Relaxed structures from a DFT study of the aqueous cleavage of the Si-C bond of Si(OH)2F-CH2SiH3 (a cluster model of SiC or SiCO) by HF2⁻; 3 further explicit waters

They can include metastable forms and fragments. Learned potentials proposed many of the starting structures.

The reactants' complex (1 C, 3 F, 14 H, 5 O and 2 Si atoms, charge -1, singlet), relaxed in B3LYP-D4 in a continuum of water:
25
pbc="F F F"
O -0.979 0.72 -1.873
Si 0.611 0.961 -1.611
O 0.934 2.271 -0.701
F 1.176 1.355 -3.081
C 1.495 -0.561 -1.053
Si 1.039 -2.171 -1.895
F -2.603 0.505 0.134
F -2.451 2.296 1.593
O 0.638 -0.399 2.678
O -1.437 -1.568 1.331
O 0.292 2.209 1.864
H -1.61 0.64 -1.106
H 0.715 2.251 0.279
H 2.581 -0.389 -1.164
H 1.306 -0.684 0.028
H 1.972 -3.257 -1.495
H 1.088 -2.044 -3.375
H -0.336 -2.585 -1.51
H -2.537 1.49 0.931
H 1.472 -0.749 2.331
H -0.07 -0.874 2.171
H -1.166 -2.181 0.631
H -1.891 -0.827 0.86
H 0.444 1.283 2.179
H -0.683 2.307 1.852

The products' complex (1 C, 3 F, 14 H, 5 O and 2 Si atoms, charge -1, singlet), relaxed in B3LYP-D4 in a continuum of water:
25
pbc="F F F"
O 1.283 0.121 2.169
Si 0.38 1.417 1.629
O -0.409 1.448 0.17
F 0.225 2.728 2.612
C 2.078 -0.933 -1.291
Si 0.413 -1.781 -1.302
F -0.991 0.727 2.43
F 1.747 2.142 0.909
O -2.882 0.319 -0.248
O 0.531 2.254 -2.255
O -2.471 -1.458 1.836
H 2.008 0.057 -0.817
H 2.208 0.16 1.89
H 2.814 -1.534 -0.733
H 2.449 -0.8 -2.32
H 0.514 -3.113 -1.961
H -0.097 -2.005 0.075
H -0.6 -0.992 -2.05
H 0.223 1.958 -1.362
H -2.847 -0.423 0.4
H -1.86 -0.757 2.148
H -1.889 -2.173 1.534
H -2.805 -0.102 -1.118
H 1.29 1.685 -2.447
H -1.311 1.054 0.103

An intermediate (1 C, 3 F, 14 H, 5 O and 2 Si atoms, charge -1, singlet), relaxed in B3LYP-D4 in a continuum of water:
25
pbc="F F F"
O 1.068 -0.828 1.318
Si 0.859 0.444 0.229
O -0.724 0.94 -0.144
F 0.887 1.541 1.563
C 2.314 1.267 -0.617
Si 1.823 2.626 -1.8
F -3.165 -1.442 2.097
F 0.697 -0.728 -1.088
O -1.016 -2.797 -1.241
O -2.669 -0.924 -0.178
O -0.747 -1.013 3.439
H 1.092 -1.7 0.897
H -1.028 1.658 0.432
H 2.984 1.714 0.135
H 2.893 0.527 -1.193
H 0.98 2.105 -2.909
H 1.051 3.694 -1.109
H 3.017 3.27 -2.415
H -1.987 -0.197 -0.182
H -1.17 -3.033 -2.168
H -0.316 -2.105 -1.262
H -2.948 -1.221 1.093
H -2.194 -1.692 -0.592
H -1.603 -1.169 2.994
H -0.1 -0.936 2.703

An intermediate (1 C, 3 F, 14 H, 5 O and 2 Si atoms, charge -1, singlet), relaxed in B3LYP-D4 in a continuum of water:
25
pbc="F F F"
O -0.576 -0.676 0.94
Si -1.478 -0.964 -0.521
O -2.951 -1.756 -0.443
F -2.263 0.557 -0.196
C -0.732 -0.363 -2.126
Si 1.019 0.276 -1.979
F -0.691 -2.483 -0.591
F -0.09 1.339 2.085
O -1.236 3.079 0.375
O 1.649 -1.89 1.565
O 2.449 0.606 2.339
H 0.223 -1.264 1.138
H -3.704 -1.156 -0.344
H -0.705 -1.196 -2.849
H -1.344 0.443 -2.561
H 1.105 1.434 -1.054
H 1.937 -0.778 -1.47
H 1.539 0.72 -3.302
H -0.415 0.291 1.455
H -0.732 2.596 1.068
H -1.718 2.345 -0.049
H 2.079 -1.036 1.832
H 2.121 -2.171 0.765
H 2.978 1.068 1.671
H 1.536 0.98 2.25
